Relaxed point defects in BeZn3Se4 (I-42m)

Each is one defect in a periodic cell, named by the atoms that it adds and removes. Nearby atoms may have rearranged, and its site needn't be the most stable one. Unless it was free, the lattice is the bulk crystal's, which may come from another functional.

One Se vacancy (Be6Se23Zn18, charge +2), relaxed in r2SCAN+rVV10:
47
Lattice="2.7597 -8.2791 -5.502 2.7597 8.2791 -5.502 8.2791 -2.7597 5.502" pbc="T T T"
Zn 5.529 -2.784 -8.307
Zn 8.598 -0.273 -7.934
Zn 5.262 3.076 -7.943
Se 4.043 -4.058 -6.821
Se 6.938 -1.484 -6.792
Se 4.042 1.42 -6.81
Zn 5.859 -5.188 -5.8
Be 8.294 -2.756 -5.494
Be 2.795 -2.728 -5.505
Zn 5.526 0.016 -5.454
Zn 11.028 -0.017 -5.472
Be 8.27 2.746 -5.471
Zn 5.493 5.488 -5.462
Se 12.498 -4.051 -4.197
Se 4.049 -1.452 -4.191
Se 9.558 -1.449 -4.205
Se 6.995 1.462 -4.193
Se 4.049 4.012 -4.205
Se 7.033 -4.007 -4.132
Zn 8.346 -5.523 -2.755
Zn 10.992 -2.756 -2.784
Zn 2.731 0.024 -2.787
Zn 5.533 2.74 -2.757
Zn 11.017 2.729 -2.793
Zn 8.252 5.494 -2.795
Zn 5.52 -2.692 -2.749
Zn 8.274 0.001 -2.735
Se 9.726 -9.732 -1.333
Se 6.848 -6.768 -1.291
Se 4.274 -4.192 -1.286
Se 9.767 -4.223 -1.297
Se 1.309 -1.321 -1.329
Se 6.817 -1.28 -1.286
Se 4.213 1.266 -1.302
Se 9.755 1.29 -1.31
Se 6.804 4.227 -1.309
Be 10.702 5.179 -0.359
Zn 8.274 -2.771 -0.008
Be 5.547 0.016 0.008
Be 11.022 -0.021 -0.015
Zn 8.264 2.736 -0.017
Se 9.776 -6.83 1.263
Se 6.814 -4.228 1.295
Se 4.199 -1.278 1.27
Se 9.736 -1.302 1.276
Se 6.824 1.286 1.306
Zn 8.304 -0.025 2.711

One Se vacancy (Be6Se23Zn18, charge -2), relaxed in r2SCAN+rVV10:
47
Lattice="2.7597 -8.2791 -5.502 2.7597 8.2791 -5.502 8.2791 -2.7597 5.502" pbc="T T T"
Zn 5.548 -2.794 -8.124
Se 7.047 -1.285 -6.953
Se 4.139 1.52 -6.898
Se 4.149 -4.185 -6.624
Be 8.276 -2.62 -5.577
Zn 5.507 0.019 -5.565
Be 2.812 2.726 -5.543
Be 2.793 -2.822 -5.433
Be 13.56 -2.747 -5.374
Zn 5.538 -5.754 -4.973
Se 7.063 -3.916 -4.192
Se 4.068 -1.435 -4.163
Se 9.613 -1.43 -4.199
Se 6.979 1.481 -4.179
Se 4.039 4.068 -4.204
Se 12.396 -4.192 -4.134
Zn 2.95 -6.592 -3.839
Zn 5.487 -7.541 -3.273
Zn 8.276 0.002 -2.755
Zn 8.258 -5.449 -2.71
Zn 5.495 -2.792 -2.683
Zn 11.056 -2.742 -2.688
Zn 2.759 0.011 -2.678
Zn 5.482 2.764 -2.748
Se 4.178 -4.293 -1.356
Se 9.669 -9.746 -1.338
Se 6.808 -6.77 -1.269
Se 6.829 -1.291 -1.27
Se 9.753 1.295 -1.305
Se 6.793 4.25 -1.315
Se 9.784 -4.241 -1.24
Se 1.226 -1.21 -1.201
Se 4.218 1.335 -1.245
Zn 2.794 -2.783 -0.065
Zn 8.323 -8.189 0.032
Be 5.502 -5.447 -0.01
Zn 8.297 -2.762 0.041
Be 5.49 -0.023 0.007
Zn 8.204 2.701 0.003
Se 6.827 -4.216 1.345
Se 9.771 -1.28 1.324
Se 4.113 -1.217 1.289
Se 9.886 -6.913 1.393
Se 6.773 1.271 1.368
Zn 5.441 -2.702 2.687
Zn 8.37 -5.536 2.767
Zn 8.322 0.016 2.822

One Se vacancy (Be6Se23Zn18, charge +1, atomic moments summing to 0.4 μB), relaxed in r2SCAN+rVV10:
47
Lattice="2.7597 -8.2791 -5.502 2.7597 8.2791 -5.502 8.2791 -2.7597 5.502" pbc="T T T"
Zn 5.546 -2.79 -8.24
Se 4.065 -4.089 -6.777
Se 6.986 -1.418 -6.846
Se 4.103 1.462 -6.848
Zn 5.644 -5.418 -5.52
Be 2.779 -2.767 -5.492
Be 8.285 -2.725 -5.528
Zn 5.52 -0.005 -5.494
Zn 11.035 -0.006 -5.487
Be 2.78 2.753 -5.537
Be 8.285 2.768 -5.473
Zn 5.508 5.502 -5.475
Se 12.501 -4.071 -4.177
Se 7.02 -4.005 -4.16
Se 4.055 -1.463 -4.188
Se 9.572 -1.457 -4.203
Se 6.979 1.465 -4.19
Se 4.051 4.032 -4.199
Zn 11.026 -2.743 -2.752
Zn 2.76 0.023 -2.773
Zn 8.216 5.533 -2.783
Zn 5.485 -8.145 -2.746
Zn 2.871 -5.533 -2.724
Zn 8.314 -5.504 -2.736
Zn 5.524 -2.721 -2.732
Zn 8.267 -0.003 -2.747
Zn 5.519 2.753 -2.738
Se 9.736 -9.74 -1.33
Se 6.832 -6.776 -1.284
Se 4.259 -4.204 -1.282
Se 9.774 -4.226 -1.288
Se 1.308 -1.314 -1.33
Se 6.81 -1.278 -1.275
Se 4.202 1.287 -1.272
Se 9.752 1.288 -1.313
Se 6.804 4.23 -1.297
Be 10.742 5.21 -0.3
Zn 8.277 -2.771 0.002
Be 5.51 -0.002 0.02
Zn 8.264 2.736 -0.006
Se 9.821 -6.887 1.303
Se 6.82 -4.219 1.328
Se 9.761 -1.293 1.275
Se 4.143 -1.232 1.313
Se 6.81 1.29 1.316
Zn 8.302 -5.58 2.712
Zn 8.313 -0.005 2.72

One Se vacancy (Be6Se23Zn18, charge -3, atomic moments summing to 0.5 μB), loosely relaxed in r2SCAN+rVV10:
47
Lattice="2.7597 -8.2791 -5.502 2.7597 8.2791 -5.502 8.2791 -2.7597 5.502" pbc="T T T"
Zn 5.524 -2.719 -8.192
Se 4.133 1.563 -6.859
Se 7.038 -1.361 -6.848
Se 4.126 -4.051 -6.717
Zn 5.49 0.041 -5.564
Be 2.769 -2.796 -5.451
Be 13.538 -2.755 -5.511
Be 8.276 -2.671 -5.516
Be 2.79 2.71 -5.527
Zn 5.504 -5.763 -4.955
Zn 3.451 -6.827 -4.161
Se 12.377 -4.122 -4.186
Se 7.063 -3.945 -4.155
Se 4.067 -1.429 -4.155
Se 9.614 -1.427 -4.182
Se 6.976 1.495 -4.174
Se 4.03 4.076 -4.204
Zn 5.381 -7.702 -2.985
Zn 8.268 0.006 -2.753
Zn 8.265 -5.454 -2.681
Zn 5.485 -2.799 -2.678
Zn 11.088 -2.691 -2.667
Zn 2.74 0.009 -2.681
Zn 5.464 2.767 -2.738
Se 9.615 -9.738 -1.393
Se 4.183 -4.293 -1.34
Se 1.21 -1.25 -1.256
Se 6.811 -1.277 -1.265
Se 9.742 1.294 -1.303
Se 6.787 4.248 -1.314
Se 6.864 -6.768 -1.202
Se 9.775 -4.196 -1.24
Se 4.2 1.333 -1.247
Zn 2.788 -2.783 -0.071
Be 5.516 -5.437 -0.003
Zn 8.277 -2.745 0.048
Be 5.464 -0.011 0.009
Zn 8.201 2.709 0.011
Zn 8.379 -8.197 0.086
Se 4.076 -1.198 1.283
Se 9.931 -6.912 1.403
Se 6.816 -4.209 1.355
Se 9.733 -1.259 1.351
Se 6.753 1.278 1.359
Zn 8.385 -5.578 2.717
Zn 5.396 -2.686 2.653
Zn 8.3 0.061 2.854

One Zn vacancy (Be6Se24Zn17, charge -1, atomic moments summing to 0.7 μB), relaxed in r2SCAN+rVV10:
47
Lattice="2.7597 -8.2791 -5.502 2.7597 8.2791 -5.502 8.2791 -2.7597 5.502" pbc="T T T"
Be 5.524 -0.007 -10.989
Zn 5.588 -2.721 -8.18
Zn 8.24 -0.047 -8.198
Zn 5.491 2.736 -8.184
Se 4.053 -4.06 -6.807
Se 6.974 -1.433 -6.733
Se 4.07 1.461 -6.748
Zn 5.519 -5.534 -5.501
Be 8.261 -2.75 -5.519
Zn 11.031 0 -5.488
Be 2.774 2.747 -5.506
Be 8.256 2.741 -5.455
Zn 5.52 5.507 -5.5
Be 2.786 -2.744 -5.446
Se 4.113 -1.394 -4.345
Se 6.923 1.413 -4.339
Se 4.052 -6.986 -4.182
Se 6.977 -4.056 -4.2
Se 12.513 -4.065 -4.185
Se 9.579 -1.474 -4.186
Se 4.053 4.062 -4.184
Zn 8.271 -5.519 -2.75
Zn 5.439 -2.692 -2.83
Zn 2.83 -0.08 -2.821
Zn 8.22 0.076 -2.83
Zn 5.587 2.694 -2.822
Zn 11.088 -2.718 -2.699
Zn 11.04 2.764 -2.744
Zn 8.269 5.512 -2.75
Se 9.74 -9.75 -1.298
Se 6.82 -6.809 -1.304
Se 4.249 -4.198 -1.316
Se 9.744 -4.231 -1.311
Se 1.307 -1.282 -1.311
Se 6.809 -1.28 -1.343
Se 4.226 1.291 -1.329
Se 9.738 1.287 -1.318
Se 6.807 4.207 -1.316
Zn 8.286 -2.735 -0.029
Be 5.512 -0.004 -0.022
Zn 8.286 2.762 0.001
Se 9.744 -6.823 1.319
Se 6.828 -4.205 1.293
Se 4.223 -1.286 1.307
Se 9.744 -1.296 1.311
Se 6.812 1.288 1.296
Zn 8.281 -0.005 2.758

One Be vacancy (Be5Se24Zn18, charge -2), relaxed in r2SCAN+rVV10:
47
Lattice="2.7597 -8.2791 -5.502 2.7597 8.2791 -5.502 8.2791 -2.7597 5.502" pbc="T T T"
Zn 5.45 -2.745 -8.287
Se 4.064 -4.078 -6.799
Se 6.998 -1.473 -6.827
Se 4.051 1.466 -6.828
Be 2.767 -2.796 -5.505
Be 8.296 -2.749 -5.516
Zn 5.539 0.006 -5.539
Zn 5.487 -5.561 -5.419
Se 4.033 -7.012 -4.222
Se 7.008 -4.046 -4.203
Se 12.522 -4.047 -4.219
Se 4.079 -1.469 -4.225
Se 9.584 -1.464 -4.193
Se 6.986 1.47 -4.191
Se 4.058 4.052 -4.207
Zn 5.486 -8.205 -2.784
Zn 2.842 -5.552 -2.783
Zn 5.521 -2.775 -2.757
Zn 11.069 -2.844 -2.785
Zn 8.276 -5.531 -2.744
Zn 2.736 -0.075 -2.723
Zn 8.3 0.002 -2.744
Zn 5.507 2.774 -2.736
Se 9.755 -9.766 -1.289
Se 6.813 -6.806 -1.281
Se 4.242 -4.221 -1.282
Se 9.731 -4.232 -1.277
Se 1.277 -1.283 -1.298
Se 6.812 -1.295 -1.304
Se 4.216 1.297 -1.312
Se 9.752 1.299 -1.303
Se 6.825 4.23 -1.309
Zn 8.322 -8.315 -0.069
Zn 2.723 -2.717 -0.071
Be 5.536 -5.507 0.012
Zn 8.274 -2.758 0.04
Be 5.49 -0.002 -0.007
Be 11.039 -0.012 -0.003
Zn 8.312 2.79 0.069
Se 9.756 -6.841 1.299
Se 6.806 -4.223 1.333
Se 4.199 -1.285 1.29
Se 9.748 -1.289 1.325
Se 6.795 1.295 1.283
Zn 8.361 -5.505 2.769
Zn 5.534 -2.67 2.774
Zn 8.203 -0.024 2.789

One Be vacancy (Be5Se24Zn18, charge -1, atomic moments summing to 0.7 μB), relaxed in r2SCAN+rVV10:
47
Lattice="2.7597 -8.2791 -5.502 2.7597 8.2791 -5.502 8.2791 -2.7597 5.502" pbc="T T T"
Zn 5.45 -2.733 -8.286
Se 4.066 -4.067 -6.8
Se 6.995 -1.466 -6.831
Se 4.06 1.462 -6.83
Be 2.765 -2.788 -5.499
Be 8.29 -2.749 -5.51
Zn 5.533 0.003 -5.529
Be 8.287 2.765 -5.477
Zn 5.499 -5.546 -5.421
Se 4.039 -7.008 -4.246
Se 7.009 -4.043 -4.195
Se 12.53 -4.031 -4.246
Se 4.074 -1.47 -4.213
Se 9.581 -1.469 -4.188
Se 6.983 1.466 -4.189
Se 4.052 4.052 -4.203
Zn 5.482 -8.2 -2.777
Zn 2.846 -5.564 -2.774
Zn 5.522 -2.772 -2.75
Zn 11.075 -2.845 -2.779
Zn 8.279 -5.526 -2.736
Zn 2.743 -0.045 -2.734
Zn 8.291 0 -2.737
Zn 5.511 2.767 -2.733
Se 9.746 -9.758 -1.333
Se 6.821 -6.814 -1.279
Se 4.234 -4.22 -1.283
Se 9.738 -4.231 -1.279
Se 1.281 -1.281 -1.323
Se 6.811 -1.298 -1.3
Se 4.216 1.301 -1.305
Se 9.751 1.301 -1.308
Se 6.818 4.224 -1.302
Zn 8.315 -8.326 -0.025
Zn 8.277 -2.759 0.029
Zn 2.713 -2.732 -0.037
Be 5.497 -0.003 -0.003
Be 11.044 -0.008 -0.014
Zn 8.313 2.783 0.073
Se 9.766 -6.848 1.303
Se 6.808 -4.226 1.325
Se 4.191 -1.281 1.292
Se 9.754 -1.286 1.309
Se 6.793 1.293 1.293
Zn 8.341 -5.516 2.759
Zn 5.51 -2.711 2.764
Zn 8.242 -0.01 2.77

One interstitial Se atom (Be6Se25Zn18, charge -2), loosely relaxed in r2SCAN+rVV10:
49
Lattice="2.7597 -8.2791 -5.502 2.7597 8.2791 -5.502 8.2791 -2.7597 5.502" pbc="T T T"
Zn 5.514 -2.619 -8.294
Zn 5.526 2.649 -8.251
Se 7.086 -1.448 -6.775
Se 4.029 1.419 -6.782
Se 4.204 -3.991 -6.665
Zn 5.387 5.389 -5.555
Zn 5.745 -5.43 -5.506
Be 8.346 -2.75 -5.457
Zn 5.559 -0.023 -5.532
Be 8.288 2.718 -5.487
Be 2.767 -2.699 -5.396
Se 13.04 -3.699 -4.319
Se 4.303 -6.823 -4.21
Se 4.149 -1.465 -4.165
Se 9.673 -1.502 -4.166
Se 7.004 1.426 -4.183
Se 3.962 4.003 -4.202
Se 7.148 -4.06 -4.135
Se 10.717 -5.217 -3.34
Zn 2.724 0.057 -2.94
Zn 5.602 -8.268 -2.761
Zn 5.539 -2.905 -2.8
Zn 11.166 -2.928 -2.798
Zn 5.49 2.747 -2.793
Zn 8.309 -0.084 -2.747
Zn 11.004 2.764 -2.73
Zn 8.479 -5.417 -2.572
Zn 8.275 5.569 -2.633
Se 6.782 -1.435 -1.387
Se 1.393 -1.276 -1.44
Se 4.172 1.231 -1.422
Se 9.854 -9.626 -1.349
Se 6.898 -6.798 -1.271
Se 4.217 -4.302 -1.302
Se 9.684 1.299 -1.285
Se 6.77 4.2 -1.314
Se 9.644 -4 -0.773
Be 5.251 -0.353 -0.226
Be 0.356 0.219 -0.123
Zn 7.839 2.386 -0.061
Zn 8.344 -8.301 0.031
Be 10.963 -0.032 -0.008
Zn 8.095 -2.621 0.297
Se 6.322 0.819 1.101
Se 4.06 -1.511 1.277
Se 9.771 -6.84 1.386
Se 6.691 -4.248 1.419
Se 9.63 -1.1 1.391
Zn 8.164 0.391 2.716

One interstitial Se atom (Be6Se25Zn18, charge -1, atomic moments summing to 0.7 μB), loosely relaxed in r2SCAN+rVV10:
49
Lattice="2.7597 -8.2791 -5.502 2.7597 8.2791 -5.502 8.2791 -2.7597 5.502" pbc="T T T"
Se 4.965 -0.686 -9.312
Zn 5.542 -2.724 -8.181
Zn 5.526 2.653 -8.247
Se 4.083 -4.043 -6.724
Se 7.089 -1.471 -6.699
Se 4.022 1.484 -6.71
Zn 5.706 -5.403 -5.542
Zn 5.528 -0.032 -5.503
Be 8.291 2.716 -5.521
Zn 5.425 5.432 -5.524
Be 2.747 -2.751 -5.415
Be 8.362 -2.76 -5.439
Se 4.285 -6.807 -4.249
Se 4.106 -1.503 -4.167
Se 9.65 -1.464 -4.174
Se 6.985 1.441 -4.206
Se 3.94 4.053 -4.197
Se 7.13 -4.056 -4.147
Se 11.013 -4.967 -3.676
Zn 8.572 -5.495 -2.783
Zn 5.535 -2.883 -2.766
Zn 8.255 -0.07 -2.784
Zn 2.736 -0.021 -2.831
Zn 5.445 2.727 -2.844
Zn 11.006 2.738 -2.773
Zn 5.531 -8.249 -2.717
Zn 8.24 5.526 -2.692
Zn 10.964 -2.778 -2.61
Se 1.305 -1.314 -1.371
Se 4.196 1.242 -1.378
Se 6.707 4.199 -1.387
Se 9.766 -9.729 -1.3
Se 6.894 -6.774 -1.328
Se 4.202 -4.284 -1.294
Se 6.765 -1.378 -1.348
Se 9.707 1.251 -1.343
Se 9.623 -4.142 -0.955
Zn 7.899 2.418 -0.269
Be 5.299 -0.249 -0.112
Be 0.229 0.152 -0.086
Zn 8.297 -8.259 0
Be 10.962 -0.007 0.027
Zn 8.128 -2.696 0.182
Se 6.527 0.915 1.196
Se 4.077 -1.426 1.311
Se 9.764 -6.858 1.363
Se 6.712 -4.255 1.376
Se 9.686 -1.244 1.357
Zn 8.231 0.107 2.756

One interstitial Zn atom (Be6Se24Zn19, charge +2), loosely relaxed in r2SCAN+rVV10:
49
Lattice="2.7597 -8.2791 -5.502 2.7597 8.2791 -5.502 8.2791 -2.7597 5.502" pbc="T T T"
Be 5.517 0.014 -10.987
Zn 8.26 -0.008 -8.268
Zn 5.541 -2.756 -8.241
Zn 5.518 2.752 -8.247
Se 4.089 -4.03 -6.779
Se 6.989 -1.458 -6.803
Se 4.061 1.464 -6.81
Zn 5.511 -5.543 -5.492
Be 2.763 -2.774 -5.502
Be 8.28 -2.748 -5.531
Zn 5.537 0.009 -5.524
Zn 11.039 -0.007 -5.5
Be 2.858 2.764 -5.503
Zn 5.523 5.503 -5.498
Se 4.049 -6.979 -4.197
Se 7.012 -4.072 -4.23
Se 12.534 -4.04 -4.171
Se 9.583 -1.487 -4.22
Se 4.05 -1.448 -4.221
Se 6.97 1.487 -4.223
Se 4.064 4.061 -4.187
Zn 5.42 -2.896 -2.887
Zn 8.28 0.003 -2.899
Zn 11.06 -2.734 -2.771
Zn 5.524 2.757 -2.768
Zn 8.176 -5.405 -2.616
Zn 2.849 -0.137 -2.614
Se 6.781 -1.331 -1.352
Se 9.73 -9.769 -1.287
Se 6.803 -6.841 -1.3
Se 4.224 -4.228 -1.304
Se 9.793 -4.22 -1.317
Se 1.266 -1.313 -1.277
Se 4.23 1.311 -1.31
Se 9.78 1.335 -1.344
Se 6.793 4.24 -1.335
Be 5.515 -5.539 -0.03
Zn 8.282 -2.893 0.005
Be 5.433 0.001 0.004
Zn 8.284 0.003 -0.003
Zn 8.28 2.919 0.002
Se 9.762 -6.831 1.287
Se 6.765 -4.23 1.301
Se 4.211 -1.297 1.298
Se 9.781 -1.324 1.349
Se 6.791 1.329 1.344
Zn 8.381 -5.405 2.607
Zn 5.503 -2.739 2.749
Zn 8.286 0.005 2.91

Zn in place of one Se atom (Be6Se23Zn19, charge +2), loosely relaxed in r2SCAN+rVV10:
48
Lattice="2.7597 -8.2791 -5.502 2.7597 8.2791 -5.502 8.2791 -2.7597 5.502" pbc="T T T"
Zn 5.533 -2.792 -8.283
Zn 5.4 2.956 -8.051
Zn 8.464 -0.125 -8.048
Se 4.043 -4.067 -6.808
Se 6.942 -1.461 -6.805
Se 4.061 1.437 -6.818
Zn 5.764 -5.282 -5.691
Be 2.788 -2.736 -5.5
Be 8.295 -2.74 -5.506
Zn 5.519 0.018 -5.456
Zn 11.026 -0.016 -5.474
Be 8.272 2.754 -5.468
Zn 5.495 5.489 -5.461
Zn 3.985 -7.041 -4.272
Se 12.499 -4.054 -4.184
Se 4.052 -1.456 -4.19
Se 9.56 -1.449 -4.2
Se 6.991 1.468 -4.181
Se 4.049 4.02 -4.199
Se 7.026 -4.006 -4.146
Zn 10.996 -2.747 -2.765
Zn 2.751 0.027 -2.789
Zn 11.014 2.726 -2.782
Zn 8.242 5.501 -2.78
Zn 8.336 -5.507 -2.746
Zn 5.525 -2.697 -2.745
Zn 8.274 0.005 -2.733
Zn 5.527 2.753 -2.747
Se 9.738 -9.724 -1.329
Se 6.847 -6.766 -1.285
Se 4.272 -4.187 -1.282
Se 9.769 -4.222 -1.292
Se 1.32 -1.315 -1.33
Se 6.818 -1.279 -1.283
Se 4.216 1.272 -1.291
Se 9.753 1.297 -1.302
Se 6.806 4.233 -1.299
Be 10.737 5.205 -0.32
Zn 8.281 -2.766 -0.005
Be 5.543 0.009 0.009
Be 11.035 -0.006 -0.018
Zn 8.255 2.734 -0.016
Se 9.784 -6.838 1.278
Se 6.817 -4.218 1.303
Se 4.189 -1.267 1.285
Se 9.751 -1.296 1.274
Se 6.815 1.292 1.312
Zn 8.31 -0.013 2.703

Zn in place of one Se atom (Be6Se23Zn19, charge -2), relaxed in r2SCAN+rVV10:
48
Lattice="2.7597 -8.2791 -5.502 2.7597 8.2791 -5.502 8.2791 -2.7597 5.502" pbc="T T T"
Zn 5.52 -2.748 -8.136
Zn 5.885 2.207 -7.911
Se 7.053 -1.367 -6.876
Se 4.13 -4.158 -6.71
Se 3.955 1.406 -6.647
Be 8.247 -2.692 -5.543
Zn 5.535 -0.106 -5.491
Zn 5.454 5.6 -5.466
Be 2.796 -2.896 -5.448
Zn 11.12 -0.037 -5.449
Zn 5.683 -5.856 -5.233
Zn 3.636 -6.983 -4.579
Se 12.438 -4.139 -4.206
Se 7.055 -3.998 -4.196
Se 9.592 -1.472 -4.176
Se 7.016 1.44 -4.199
Se 4.009 4.07 -4.18
Se 4.047 -1.531 -4.146
Zn 5.375 -7.187 -3.011
Zn 11.107 2.6 -2.817
Zn 5.533 2.765 -2.808
Zn 8.291 -5.472 -2.712
Zn 5.511 -2.847 -2.714
Zn 11.061 -2.787 -2.731
Zn 2.74 -0.041 -2.717
Zn 8.257 -0.046 -2.721
Se 9.572 -9.786 -1.457
Se 1.197 -1.35 -1.373
Se 4.325 1.237 -1.405
Se 6.82 -1.368 -1.257
Se 9.714 1.269 -1.287
Se 6.776 4.23 -1.32
Se 6.894 -6.748 -1.181
Se 9.804 -4.274 -1.232
Se 4.206 -4.191 -1.164
Be 10.781 5.412 -0.214
Be 5.464 -0.069 -0.002
Zn 8.197 2.72 0.014
Be 5.569 -5.47 0.067
Zn 8.295 -2.822 0.054
Be 10.971 -0.012 0.072
Se 3.992 -1.096 1.326
Se 6.751 1.259 1.327
Se 9.918 -7.029 1.404
Se 6.808 -4.221 1.398
Se 9.697 -1.303 1.376
Zn 5.289 -2.673 2.607
Zn 8.257 0.028 2.831

Zn in place of one Se atom (Be6Se23Zn19, charge -4), relaxed in r2SCAN+rVV10:
48
Lattice="2.7597 -8.2791 -5.502 2.7597 8.2791 -5.502 8.2791 -2.7597 5.502" pbc="T T T"
Zn 6.187 0.69 -9.355
Zn 5.488 -2.677 -8.173
Se 4.065 -4.034 -6.767
Se 7.087 -1.497 -6.753
Se 4.032 1.588 -6.722
Zn 5.569 0.031 -5.63
Zn 5.486 5.553 -5.451
Be 8.252 -2.823 -5.429
Zn 4.91 -6.095 -4.88
Se 12.41 -4.142 -4.278
Se 6.993 -4.115 -4.206
Se 9.639 -1.481 -4.196
Se 4.094 -1.432 -4.227
Se 7.02 1.486 -4.211
Se 4.002 4.075 -4.16
Zn 5.51 -7.847 -2.961
Zn 3.198 -5.503 -2.973
Zn 5.557 -2.805 -2.806
Zn 8.317 -0.016 -2.798
Zn 8.213 5.533 -2.782
Zn 8.248 -5.48 -2.707
Zn 11.19 -2.683 -2.735
Zn 2.807 -0.014 -2.715
Zn 5.459 2.689 -2.749
Se 9.693 -9.776 -1.368
Se 1.266 -1.354 -1.37
Se 9.788 -4.156 -1.323
Se 6.846 -1.296 -1.337
Se 4.201 1.29 -1.267
Se 9.712 1.286 -1.295
Se 6.781 4.183 -1.325
Se 6.904 -6.804 -1.181
Se 4.266 -4.139 -1.211
Be 5.466 -0.062 -0.054
Be 5.571 -5.484 0.01
Be 11.05 -5.487 -0.047
Zn 8.286 -2.762 0.001
Zn 8.153 2.677 0.047
Zn 8.41 -8.276 0.071
Be 10.972 -0.023 0.071
Se 9.801 -6.736 1.3
Se 6.819 -4.216 1.335
Se 4.225 -1.303 1.293
Se 6.706 1.222 1.333
Se 9.688 -1.296 1.379
Zn 8.294 -5.574 2.708
Zn 8.26 0.071 2.828
Be 8.211 -2.836 5.335

Zn in place of one Se atom (Be6Se23Zn19, charge -3, atomic moments summing to 0.5 μB), relaxed in r2SCAN+rVV10:
48
Lattice="2.7597 -8.2791 -5.502 2.7597 8.2791 -5.502 8.2791 -2.7597 5.502" pbc="T T T"
Zn 5.491 -2.704 -8.173
Zn 5.885 2.305 -8.071
Se 4.111 -4.078 -6.753
Se 7.052 -1.412 -6.831
Se 3.978 1.454 -6.676
Be 2.786 -2.843 -5.472
Be 8.268 -2.723 -5.516
Zn 5.535 -0.061 -5.517
Zn 5.473 5.571 -5.477
Zn 5.602 -5.84 -5.079
Zn 3.673 -7.029 -4.571
Se 12.42 -4.109 -4.223
Se 7.068 -4.001 -4.169
Se 4.067 -1.502 -4.156
Se 9.612 -1.457 -4.187
Se 7.007 1.457 -4.195
Se 4.004 4.072 -4.174
Zn 5.244 -7.516 -2.914
Zn 5.499 2.745 -2.778
Zn 8.269 -5.501 -2.697
Zn 5.51 -2.844 -2.717
Zn 11.067 -2.758 -2.719
Zn 2.749 -0.034 -2.7
Zn 8.278 -0.026 -2.74
Se 9.611 -9.801 -1.427
Se 1.21 -1.37 -1.377
Se 4.292 1.25 -1.35
Se 6.83 -1.342 -1.282
Se 9.714 1.284 -1.281
Se 6.787 4.222 -1.325
Se 6.88 -6.789 -1.191
Se 4.218 -4.205 -1.186
Se 9.785 -4.248 -1.248
Be 10.832 5.389 -0.187
Zn 8.39 -8.286 0.045
Be 5.573 -5.489 0.042
Zn 8.289 -2.804 0.04
Be 5.47 -0.078 -0.008
Zn 8.189 2.721 0.04
Be 10.974 -0.017 0.069
Se 4.071 -1.188 1.305
Se 6.745 1.248 1.334
Se 9.869 -6.924 1.374
Se 6.804 -4.227 1.36
Se 9.695 -1.301 1.381
Zn 5.358 -2.694 2.623
Zn 8.328 -5.64 2.665
Zn 8.261 0.036 2.853

Be in place of one Se atom (Be7Se23Zn18, charge -2), relaxed in r2SCAN+rVV10:
48
Lattice="2.7597 -8.2791 -5.502 2.7597 8.2791 -5.502 8.2791 -2.7597 5.502" pbc="T T T"
Zn 5.535 -2.713 -8.189
Zn 5.788 2.218 -8.093
Se 7.064 -1.331 -6.902
Se 4.154 -4.124 -6.751
Se 3.973 1.413 -6.687
Be 8.257 -2.691 -5.561
Be 2.818 -2.886 -5.477
Zn 5.545 -0.074 -5.501
Zn 5.611 -5.93 -5.264
Be 3.793 -6.905 -4.507
Se 7.029 -4.036 -4.254
Se 12.487 -4.064 -4.223
Se 4.064 -1.518 -4.172
Se 9.589 -1.465 -4.192
Se 7.018 1.465 -4.207
Se 4.039 4.083 -4.199
Zn 5.276 -7.333 -2.951
Zn 8.305 -5.472 -2.771
Zn 5.544 2.79 -2.797
Zn 5.524 -2.859 -2.745
Zn 11.054 -2.793 -2.744
Zn 2.76 -0.024 -2.734
Zn 8.274 -0.019 -2.739
Se 9.622 -9.75 -1.432
Se 1.228 -1.293 -1.353
Se 4.34 1.247 -1.406
Se 9.796 -4.28 -1.255
Se 6.838 -1.366 -1.291
Se 9.741 1.294 -1.309
Se 6.809 4.261 -1.334
Se 6.887 -6.73 -1.234
Se 4.193 -4.223 -1.234
Zn 8.341 -8.292 0.024
Be 5.564 -5.457 0.03
Zn 8.323 -2.797 0.036
Zn 2.736 -2.675 -0.003
Be 5.499 -0.059 -0.025
Be 11.001 0.009 0.044
Zn 8.259 2.773 0.005
Se 4.042 -1.102 1.307
Se 6.8 1.279 1.283
Se 9.912 -7.009 1.38
Se 6.83 -4.211 1.361
Se 9.726 -1.279 1.354
Zn 5.361 -2.651 2.613
Zn 8.385 -5.62 2.691
Zn 8.274 0.048 2.81
Be 8.162 -2.686 5.394

Be in place of one Se atom (Be7Se23Zn18, charge -4), loosely relaxed in r2SCAN+rVV10:
48
Lattice="2.7597 -8.2791 -5.502 2.7597 8.2791 -5.502 8.2791 -2.7597 5.502" pbc="T T T"
Zn 5.514 -2.679 -8.217
Se 4.078 -4.001 -6.802
Se 7.057 -1.469 -6.772
Se 4.057 1.549 -6.747
Zn 5.545 0.006 -5.568
Be 8.272 -2.774 -5.471
Be 2.738 2.742 -5.461
Zn 5.175 -5.828 -4.975
Be 3.785 -7.247 -4.294
Se 12.481 -4.056 -4.253
Se 7.022 -4.059 -4.194
Se 4.072 -1.443 -4.201
Se 9.635 -1.45 -4.21
Se 7.03 1.481 -4.217
Se 4.044 4.078 -4.183
Zn 5.262 -7.873 -2.968
Zn 3.2 -5.762 -2.974
Zn 5.53 -2.805 -2.763
Zn 8.327 0.004 -2.778
Zn 5.517 2.727 -2.754
Zn 8.248 -5.509 -2.713
Zn 11.151 -2.685 -2.745
Zn 2.791 0.008 -2.692
Se 9.706 -9.775 -1.376
Se 1.256 -1.332 -1.367
Se 6.852 -6.833 -1.255
Se 4.232 -4.205 -1.266
Se 9.778 -4.17 -1.327
Se 6.851 -1.292 -1.333
Se 4.251 1.313 -1.3
Se 9.741 1.307 -1.294
Se 6.824 4.224 -1.324
Zn 8.396 -8.247 0.013
Be 5.573 -5.492 -0.029
Be 11.039 -5.506 -0.039
Zn 8.292 -2.763 0.004
Zn 2.762 -2.716 -0.007
Be 5.48 -0.043 -0.048
Zn 8.232 2.744 0.071
Se 9.807 -6.777 1.294
Se 6.816 -4.227 1.304
Se 4.21 -1.276 1.272
Se 6.751 1.255 1.312
Se 9.709 -1.28 1.359
Zn 8.326 -5.557 2.681
Zn 5.477 -2.706 2.672
Zn 8.265 0.064 2.83
Be 8.253 -2.777 5.403
